Relaxed point defects in Cu2InGaTe4 (I-4)

Each is one defect in a periodic cell, named by the atoms that it adds and removes. Nearby atoms may have rearranged, and its site needn't be the most stable one. Unless it was free, the lattice is the bulk crystal's, which may come from another functional.

In in place of one Te atom (Cu12Ga6In7Te23, charge -3), relaxed in r2SCAN+rVV10:
48
Lattice="3.0481 -9.1444 -6.1008 3.0481 9.1444 -6.1008 9.1444 -3.0481 6.1008" pbc="T T T"
Cu 6.183 -3.022 -9.146
Cu 5.943 3.159 -9.03
Te 4.59 -4.445 -7.712
Te 7.789 -1.655 -7.686
Te 4.45 1.675 -7.568
Cu 3.117 -3.081 -6.134
Cu 9.178 -3.065 -6.091
In 6.159 -0.055 -6.139
In 5.836 -6.37 -5.839
Te 7.772 -4.544 -4.572
Te 7.8 1.594 -4.554
Te 13.895 -4.503 -4.537
Te 4.477 -1.615 -4.518
Te 10.597 -1.6 -4.526
Te 4.519 4.527 -4.548
In 3.881 -7.7 -4.437
Ga 5.899 -8.903 -3.329
Ga 6.162 -3.112 -3.102
Cu 9.197 0.01 -3.059
Ga 6.121 3.018 -3.055
Cu 9.126 6.095 -3.058
Cu 9.139 -6.084 -3.034
Ga 12.251 -3.033 -3.043
Cu 3.11 0.015 -3.041
Te 10.745 -10.843 -1.622
Te 7.569 -7.529 -1.606
Te 4.652 -4.728 -1.62
Te 10.792 -4.715 -1.597
Te 1.487 -1.376 -1.59
Te 7.565 -1.395 -1.62
Te 4.654 1.451 -1.575
Te 10.759 1.453 -1.593
Te 7.578 4.683 -1.574
Cu 6.133 -6.117 -0.066
Cu 6.065 -0.042 -0.058
Cu 12.155 6.006 -0.111
In 9.197 -9.118 -0.035
In 3.181 -2.975 -0.002
In 9.17 -3.042 -0.023
Cu 12.138 0.064 0.062
In 9.115 3.007 0.097
Te 7.437 -4.603 1.518
Te 10.797 -7.502 1.59
Te 10.791 -1.448 1.618
Te 7.426 1.375 1.605
Te 4.721 -1.396 1.651
Ga 9.153 -6.01 2.986
Ga 9.158 0.036 3.106

In in place of one Te atom (Cu12Ga6In7Te23, charge -1), relaxed in r2SCAN+rVV10:
48
Lattice="3.0481 -9.1444 -6.1008 3.0481 9.1444 -6.1008 9.1444 -3.0481 6.1008" pbc="T T T"
Cu 6.186 -3.039 -9.105
Cu 5.829 3.223 -8.911
Te 4.609 -4.459 -7.677
Te 7.799 -1.682 -7.655
Te 4.474 1.589 -7.57
Cu 3.138 -3.075 -6.131
Cu 9.173 -3.115 -6.079
In 6.186 -0.096 -6.076
In 12.202 0.006 -6.074
Cu 3.029 3.066 -6.052
In 5.906 -6.359 -5.87
In 3.876 -7.747 -4.465
Te 7.759 -4.561 -4.547
Te 13.859 -4.567 -4.494
Te 4.464 -1.625 -4.491
Te 10.559 -1.632 -4.509
Te 7.794 1.587 -4.516
Te 4.475 4.491 -4.512
Ga 5.9 -8.882 -3.14
Ga 6.169 -3.094 -3.092
Cu 9.165 -6.089 -3.049
Ga 12.214 -3.07 -3.045
Cu 3.116 0.018 -3.028
Cu 9.177 -0.016 -3.049
Ga 6.115 3.011 -3.036
Te 10.659 -10.758 -1.696
Te 7.61 -7.491 -1.568
Te 4.686 -4.749 -1.601
Te 10.789 -4.739 -1.583
Te 7.565 -1.408 -1.584
Te 4.673 1.421 -1.556
Te 10.773 1.398 -1.584
Te 7.576 4.698 -1.601
Te 1.481 -1.327 -1.539
Cu 11.902 5.978 -0.169
Cu 6.144 -6.131 -0.005
In 3.088 -3.046 0.019
In 9.194 -3.049 -0.019
Cu 6.081 -0.049 -0.018
In 9.11 3.006 0.017
Te 10.811 -7.483 1.59
Te 7.498 -4.627 1.559
Te 10.814 -1.459 1.618
Te 4.63 -1.389 1.595
Te 7.462 1.404 1.584
Cu 6.038 -3.053 2.954
Ga 9.149 -6.029 3.082
Ga 9.193 0.07 3.077

In in place of one Te atom (Cu12Ga6In7Te23, charge -2, atomic moments summing to 0.5 μB), relaxed in r2SCAN+rVV10:
48
Lattice="3.0481 -9.1444 -6.1008 3.0481 9.1444 -6.1008 9.1444 -3.0481 6.1008" pbc="T T T"
Cu 6.179 -3.021 -9.133
Cu 5.913 3.169 -8.998
Te 4.599 -4.447 -7.7
Te 7.796 -1.661 -7.681
Te 4.463 1.644 -7.575
Cu 3.127 -3.073 -6.137
Cu 9.175 -3.082 -6.095
In 6.173 -0.066 -6.118
In 5.889 -6.361 -5.868
Te 7.769 -4.543 -4.568
In 3.903 -7.721 -4.463
Te 13.866 -4.533 -4.525
Te 4.475 -1.614 -4.512
Te 10.578 -1.611 -4.524
Te 7.802 1.601 -4.546
Te 4.493 4.512 -4.532
Ga 5.923 -8.888 -3.241
Cu 9.158 -6.074 -3.05
Ga 6.168 -3.096 -3.103
Cu 9.191 0.007 -3.064
Ga 6.122 3.021 -3.055
Ga 12.233 -3.04 -3.047
Cu 3.115 0.022 -3.047
Te 10.694 -10.792 -1.659
Te 7.604 -7.5 -1.589
Te 4.672 -4.725 -1.612
Te 10.795 -4.721 -1.596
Te 7.573 -1.395 -1.613
Te 1.486 -1.344 -1.572
Te 4.673 1.436 -1.578
Te 10.767 1.431 -1.594
Te 7.578 4.697 -1.598
Cu 12.03 5.999 -0.142
In 9.176 -9.121 -0.001
Cu 6.146 -6.111 -0.044
In 3.124 -3.016 0
In 9.185 -3.042 -0.029
Cu 6.085 -0.04 -0.045
Cu 12.155 0.045 0.05
In 9.11 3.016 0.046
Te 7.482 -4.616 1.542
Te 10.813 -7.492 1.589
Te 4.68 -1.398 1.6
Te 10.799 -1.446 1.612
Te 7.447 1.401 1.587
Ga 9.163 -6.024 3.032
Cu 6.062 -3.047 2.99
Ga 9.172 0.059 3.088

In in place of one Te atom (Cu12Ga6In7Te23, atomic moments summing to 0.6 μB), relaxed in r2SCAN+rVV10:
48
Lattice="3.0481 -9.1444 -6.1008 3.0481 9.1444 -6.1008 9.1444 -3.0481 6.1008" pbc="T T T"
Cu 6.22 -3.03 -9.145
Ga 8.964 0.047 -9.136
Cu 5.891 3.225 -8.979
Te 4.56 -4.39 -7.761
Te 7.793 -1.774 -7.578
Te 4.548 1.581 -7.636
Cu 3.104 -3.041 -6.166
In 6.2 -0.087 -6.057
In 12.178 -0.009 -6.094
Cu 3.106 3.059 -6.103
In 5.836 -6.236 -6.021
Cu 9.223 -3.198 -6.034
Te 7.714 -4.604 -4.553
Te 13.932 -4.504 -4.5
Te 4.449 -1.619 -4.519
Te 10.556 -1.645 -4.505
Te 7.812 1.599 -4.515
Te 4.502 4.494 -4.529
In 4.076 -7.786 -4.434
Cu 9.152 -6.112 -3.066
Ga 6.159 -3.073 -3.109
Ga 12.224 -3.067 -3.056
Cu 3.131 0.046 -3.068
Cu 9.184 -0.011 -3.051
Ga 6.132 3.025 -3.036
Te 10.719 -10.729 -1.688
Te 7.573 -7.521 -1.61
Te 4.7 -4.735 -1.616
Te 10.754 -4.72 -1.616
Te 7.543 -1.38 -1.602
Te 1.524 -1.336 -1.585
Te 4.645 1.448 -1.561
Te 10.818 1.384 -1.612
Te 7.628 4.693 -1.605
Cu 11.982 5.995 -0.2
Cu 6.156 -6.128 -0.024
In 3.116 -3.04 0.012
In 9.182 -3.015 -0.043
Cu 6.075 -0.001 -0.031
In 9.203 3.023 -0.008
Te 10.828 -7.505 1.53
Te 7.52 -4.629 1.536
Te 7.492 1.453 1.536
Te 4.678 -1.386 1.596
Te 10.844 -1.441 1.562
Ga 9.176 -6.042 3.047
Cu 6.099 -3.046 2.967
Ga 9.203 0.078 2.997

In in place of one Te atom (Cu32Ga16In17Te63, charge +1), relaxed in r2SCAN+rVV10:
128
Lattice="12.1925 12.1925 0 -12.1925 12.1925 0 0 12.1925 12.2017" pbc="T T T"
In 2.762 2.944 0.045
In 3.072 9.114 0
Cu -6.134 12.187 0.035
Cu 0.024 12.177 0.015
Cu 6.118 12.17 0.011
In -3.037 15.205 0.019
In 3.069 15.217 0.018
Cu -6.075 18.214 0.043
Cu 0.032 18.272 0.019
In -3.007 21.291 0.029
In 3.084 21.34 0.05
Te -1.388 4.679 1.503
Te -7.531 16.744 1.522
Te 1.401 7.533 1.587
Te -4.713 7.555 1.583
Te -1.38 10.735 1.585
Te 4.723 10.728 1.585
Te -4.71 13.629 1.609
Te 1.401 13.634 1.602
Te 7.487 13.633 1.602
Te -1.375 16.826 1.584
Te 4.727 16.84 1.582
Te -4.703 19.713 1.61
Te 1.409 19.73 1.607
Te -7.534 10.794 1.658
In -11.08 13.554 1.719
Te -1.321 22.932 1.65
Cu 0.02 9.139 3.043
Ga -9.093 18.255 2.993
Ga -3.039 6.113 3.058
Cu -6.085 9.157 3.056
Ga -3.029 12.191 3.057
Ga 3.071 12.184 3.052
Cu -6.147 15.211 3.052
Cu 0.02 15.237 3.056
Cu 6.109 15.243 3.054
Ga -3.048 18.238 3.066
Ga 3.075 18.277 3.069
Cu -6.088 21.317 3.057
Cu 0.04 21.292 3.112
Ga -3.051 24.372 3.057
Cu 11.981 15.425 3.199
Ga 2.842 24.298 3.159
Te -1.566 7.755 4.52
Te -4.471 10.526 4.524
Te 1.616 10.526 4.509
Te -7.721 13.783 4.508
Te 4.525 13.85 4.518
Te -1.581 13.86 4.522
Te -10.549 16.586 4.481
Te -4.532 16.588 4.509
Te 1.623 16.619 4.521
Te 7.749 16.601 4.502
Te -7.694 19.929 4.51
Te -1.612 19.92 4.524
Te 4.558 19.924 4.534
Te -4.481 22.706 4.518
Te -1.545 25.97 4.547
Te 1.625 22.546 4.686
Cu -3.02 9.137 6.111
In 0.024 12.191 6.093
Cu -9.107 15.203 6.095
Cu -3.059 15.228 6.09
Cu 3.08 15.236 6.099
In 6.158 18.248 6.115
In -6.098 18.268 6.103
In 0.018 18.277 6.097
Cu -9.129 21.33 6.094
Cu -3.036 21.323 6.113
In 6.098 24.349 6.116
In -6.08 24.373 6.109
Cu -3 27.426 6.11
In 0.015 30.441 6.097
Cu 3.167 21.225 6.215
In 0.05 24.297 6.175
Te -1.639 10.608 7.698
Te -4.425 13.782 7.687
Te 1.681 13.798 7.676
Te -7.765 16.682 7.693
Te -1.686 16.705 7.659
Te 4.476 16.676 7.685
Te -10.52 19.886 7.673
Te -4.453 19.895 7.681
Te 1.661 19.855 7.721
Te 7.804 19.875 7.695
Te -7.765 22.793 7.688
Te -1.682 22.768 7.732
Te -4.414 25.981 7.677
Te 1.689 25.974 7.696
Te -1.627 28.863 7.711
Te 4.484 22.762 7.754
Ga 0.048 15.321 9.088
Cu -3.05 18.301 9.138
Cu 3.145 18.306 9.132
Cu -3.027 12.198 9.159
Cu -9.142 18.288 9.151
Ga -12.174 21.342 9.159
Ga -6.103 21.349 9.157
Ga 0.008 21.327 9.174
Ga 6.162 21.31 9.196
Cu -9.092 24.431 9.162
Cu -3.057 24.386 9.175
Cu 3.069 24.372 9.172
Ga -6.084 27.41 9.177
Ga 0.032 27.405 9.181
Ga 6.094 27.419 9.152
Cu -3.014 30.464 9.172
Te 1.483 16.974 10.54
Te -1.439 13.675 10.579
Te -4.658 16.922 10.598
Te -7.554 19.688 10.618
Te -1.468 19.687 10.618
Te 4.707 19.653 10.646
Te -10.688 23.032 10.638
Te -4.678 23.025 10.637
Te 1.472 22.987 10.635
Te -1.432 25.751 10.631
Te 4.672 25.756 10.632
Te -4.609 29.079 10.631
Te 1.479 29.083 10.634
Te -1.403 31.857 10.628
Te 7.61 22.995 10.657
Te -7.562 25.823 10.679
Cu 11.979 24.255 12.042
Cu -6.099 18.3 12.196
Cu 0.037 18.313 12.153
In -3.06 21.355 12.197
In 9.094 27.439 12.196

In in place of one Te atom (Cu12Ga6In7Te23, charge +1), loosely relaxed in HSE06:
48
Lattice="3.0481 -9.1444 -6.1008 3.0481 9.1444 -6.1008 9.1444 -3.0481 6.1008" pbc="T T T"
Cu 6.237 -3.042 -9.171
Ga 8.98 -0.131 -8.983
Cu 5.899 3.29 -8.999
Te 4.493 -4.355 -7.818
Te 4.619 1.546 -7.706
Te 7.737 -1.837 -7.479
In 5.795 -6.128 -6.149
In 12.139 -0.019 -6.107
Cu 3.143 3.041 -6.137
Cu 9.222 -3.258 -5.969
In 6.183 -0.071 -6.019
Te 7.623 -4.65 -4.533
Te 13.967 -4.44 -4.488
Te 4.448 -1.618 -4.519
Te 10.566 -1.646 -4.495
Te 7.771 1.607 -4.491
Te 4.535 4.475 -4.532
In 4.279 -7.821 -4.389
Cu 9.144 -6.134 -3.073
Ga 6.134 -3.056 -3.102
Ga 12.217 -3.06 -3.06
Cu 3.136 0.057 -3.062
Cu 9.177 -0.003 -3.041
Ga 6.132 3.041 -3.007
Te 10.74 -10.672 -1.675
Te 7.534 -7.563 -1.622
Te 4.699 -4.698 -1.6
Te 10.72 -4.678 -1.631
Te 1.555 -1.403 -1.607
Te 7.528 -1.398 -1.603
Te 10.837 1.4 -1.618
Te 7.638 4.684 -1.586
Te 4.612 1.484 -1.533
Cu 11.998 5.964 -0.276
Cu 12.209 -6.061 -0.067
Cu 6.142 -6.131 -0.008
In 3.121 -3.052 0.031
In 9.162 -3.006 -0.036
Cu 6.077 0.019 -0.022
In 9.266 3.055 -0.038
Te 10.777 -7.513 1.489
Te 7.54 -4.63 1.545
Te 10.837 -1.44 1.541
Te 7.546 1.492 1.503
Te 4.651 -1.366 1.615
Ga 9.199 0.073 2.943
Ga 9.175 -6.053 3.031
Cu 6.109 -3.033 2.986

In in place of one Te atom (Cu12Ga6In7Te23, atomic moments summing to 0.6 μB), loosely relaxed in HSE06:
48
Lattice="3.0481 -9.1444 -6.1008 3.0481 9.1444 -6.1008 9.1444 -3.0481 6.1008" pbc="T T T"
Cu 6.226 -3.034 -9.155
Ga 8.979 0.025 -9.096
Cu 5.871 3.236 -8.979
Te 4.557 -4.399 -7.767
Te 7.773 -1.759 -7.559
Te 4.561 1.543 -7.638
Cu 3.097 -3.038 -6.163
In 5.855 -6.209 -6.058
In 6.201 -0.083 -6.052
In 12.174 -0.002 -6.099
Cu 3.102 3.052 -6.111
Cu 9.222 -3.193 -6.027
Te 7.686 -4.601 -4.553
Te 13.907 -4.492 -4.497
Te 4.481 -1.626 -4.52
Te 10.594 -1.639 -4.51
Te 7.777 1.602 -4.511
Te 4.532 4.482 -4.537
In 4.136 -7.791 -4.441
Cu 9.154 -6.114 -3.07
Ga 6.16 -3.076 -3.104
Ga 12.222 -3.067 -3.053
Cu 3.135 0.039 -3.066
Cu 9.188 -0.01 -3.056
Ga 6.135 3.031 -3.028
Te 10.699 -10.695 -1.688
Te 7.582 -7.545 -1.601
Te 4.687 -4.71 -1.617
Te 10.744 -4.692 -1.611
Te 1.537 -1.378 -1.579
Te 7.555 -1.411 -1.604
Te 10.811 1.416 -1.609
Te 4.644 1.469 -1.559
Te 7.631 4.674 -1.599
Cu 11.968 5.989 -0.223
Cu 6.145 -6.129 -0.024
In 3.115 -3.047 0.013
In 9.181 -3.017 -0.037
Cu 6.082 -0.006 -0.032
In 9.204 3.031 -0.017
Te 10.785 -7.497 1.528
Te 7.546 -4.636 1.535
Te 7.526 1.448 1.534
Te 4.647 -1.382 1.596
Te 10.819 -1.439 1.567
Cu 6.093 -3.047 2.958
Ga 9.203 0.074 3.004
Ga 9.172 -6.039 3.05

In in place of one Te atom (Cu12Ga6In7Te23, charge -1), loosely relaxed in HSE06:
48
Lattice="3.0481 -9.1444 -6.1008 3.0481 9.1444 -6.1008 9.1444 -3.0481 6.1008" pbc="T T T"
Cu 6.188 -3.036 -9.111
Cu 5.8 3.229 -8.903
Te 4.609 -4.477 -7.684
Te 7.784 -1.659 -7.642
Te 4.483 1.543 -7.564
Cu 3.132 -3.073 -6.136
Cu 9.177 -3.109 -6.081
In 6.187 -0.094 -6.066
In 12.205 0.007 -6.068
Cu 3.032 3.059 -6.063
In 5.923 -6.344 -5.891
In 3.912 -7.755 -4.46
Te 7.744 -4.55 -4.545
Te 13.829 -4.552 -4.493
Te 4.492 -1.636 -4.49
Te 10.595 -1.634 -4.51
Te 7.771 1.593 -4.517
Te 4.499 4.482 -4.518
Ga 5.92 -8.901 -3.112
Ga 6.173 -3.097 -3.088
Cu 9.18 -0.019 -3.054
Cu 9.163 -6.092 -3.046
Ga 12.209 -3.072 -3.039
Cu 3.122 0.017 -3.03
Ga 6.118 3.015 -3.039
Te 10.643 -10.723 -1.698
Te 7.624 -7.524 -1.552
Te 4.671 -4.721 -1.608
Te 10.771 -4.708 -1.574
Te 7.574 -1.437 -1.583
Te 4.674 1.448 -1.561
Te 10.762 1.427 -1.581
Te 7.587 4.67 -1.598
Te 1.487 -1.36 -1.538
Cu 11.889 5.981 -0.184
Cu 6.138 -6.128 -0.015
In 3.086 -3.051 0.018
In 9.189 -3.044 -0.012
Cu 6.083 -0.048 -0.021
In 9.113 3.009 0.017
Te 10.778 -7.47 1.589
Te 7.522 -4.636 1.556
Te 10.791 -1.454 1.616
Te 4.607 -1.389 1.59
Te 7.488 1.4 1.585
Cu 6.035 -3.055 2.943
Ga 9.142 -6.028 3.084
Ga 9.196 0.067 3.079

In in place of one Te atom (Cu12Ga6In7Te23, charge -2, atomic moments summing to 0.5 μB), relaxed in HSE06:
48
Lattice="3.0481 -9.1444 -6.1008 3.0481 9.1444 -6.1008 9.1444 -3.0481 6.1008" pbc="T T T"
Cu 6.181 -3.021 -9.132
Cu 5.906 3.166 -9.005
Te 4.603 -4.471 -7.704
Te 7.782 -1.636 -7.669
Te 4.479 1.598 -7.573
Cu 3.122 -3.073 -6.144
Cu 9.172 -3.08 -6.096
In 6.174 -0.068 -6.11
In 5.899 -6.347 -5.883
Te 7.751 -4.534 -4.556
In 3.929 -7.729 -4.471
Te 13.839 -4.52 -4.519
Te 4.501 -1.623 -4.517
Te 10.608 -1.614 -4.528
Te 7.773 1.602 -4.546
Te 4.516 4.507 -4.536
Ga 5.925 -8.901 -3.219
Ga 6.169 -3.094 -3.097
Cu 9.194 0.004 -3.068
Ga 6.123 3.023 -3.06
Cu 9.158 -6.079 -3.045
Ga 12.233 -3.039 -3.043
Cu 3.123 0.019 -3.046
Te 10.679 -10.756 -1.67
Te 7.61 -7.531 -1.578
Te 4.661 -4.696 -1.614
Te 10.78 -4.684 -1.587
Te 1.488 -1.373 -1.573
Te 7.583 -1.423 -1.609
Te 4.674 1.466 -1.582
Te 10.757 1.455 -1.586
Te 7.584 4.67 -1.596
Cu 12.014 6.004 -0.159
In 9.181 -9.115 0.004
Cu 6.14 -6.11 -0.047
In 3.119 -3.011 -0.001
In 9.182 -3.034 -0.022
Cu 6.083 -0.041 -0.049
Cu 12.164 0.034 0.04
In 9.111 3.019 0.044
Te 7.514 -4.627 1.541
Te 10.787 -7.478 1.591
Te 4.659 -1.396 1.602
Te 10.78 -1.442 1.614
Te 7.472 1.395 1.583
Ga 9.162 -6.027 3.041
Cu 6.061 -3.052 2.977
Ga 9.175 0.06 3.088

In in place of one Te atom (Cu12Ga6In7Te23, charge -3), relaxed in HSE06:
48
Lattice="3.0481 -9.1444 -6.1008 3.0481 9.1444 -6.1008 9.1444 -3.0481 6.1008" pbc="T T T"
Cu 6.18 -3.027 -9.144
Cu 5.937 3.165 -9.03
Te 4.59 -4.479 -7.715
Te 7.774 -1.63 -7.68
Te 4.464 1.628 -7.567
Cu 3.111 -3.082 -6.143
Cu 9.17 -3.067 -6.096
In 6.161 -0.055 -6.13
In 5.838 -6.368 -5.845
Te 7.75 -4.536 -4.566
Te 7.772 1.601 -4.551
Te 4.542 4.52 -4.552
Te 13.865 -4.496 -4.534
Te 4.505 -1.625 -4.524
Te 10.622 -1.607 -4.533
In 3.892 -7.703 -4.433
Ga 5.901 -8.911 -3.319
Ga 6.164 -3.112 -3.1
Cu 9.199 0.007 -3.066
Ga 6.118 3.019 -3.058
Cu 9.133 6.091 -3.062
Cu 9.137 -6.083 -3.03
Ga 12.25 -3.032 -3.043
Cu 3.121 0.015 -3.046
Te 10.736 -10.808 -1.62
Te 7.579 -7.561 -1.598
Te 4.645 -4.694 -1.616
Te 10.778 -4.674 -1.588
Te 1.493 -1.399 -1.596
Te 7.575 -1.421 -1.62
Te 4.654 1.48 -1.576
Te 10.741 1.479 -1.587
Te 7.585 4.653 -1.576
Cu 6.133 -6.117 -0.069
Cu 6.068 -0.041 -0.06
Cu 12.154 6.006 -0.118
In 9.2 -9.111 -0.032
In 3.172 -2.967 0
In 9.166 -3.033 -0.021
Cu 12.148 0.056 0.046
In 9.112 3.014 0.094
Te 7.475 -4.619 1.523
Te 10.775 -7.491 1.591
Te 10.773 -1.439 1.616
Te 7.451 1.377 1.6
Te 4.709 -1.396 1.653
Ga 9.157 -6.02 2.998
Ga 9.155 0.037 3.103
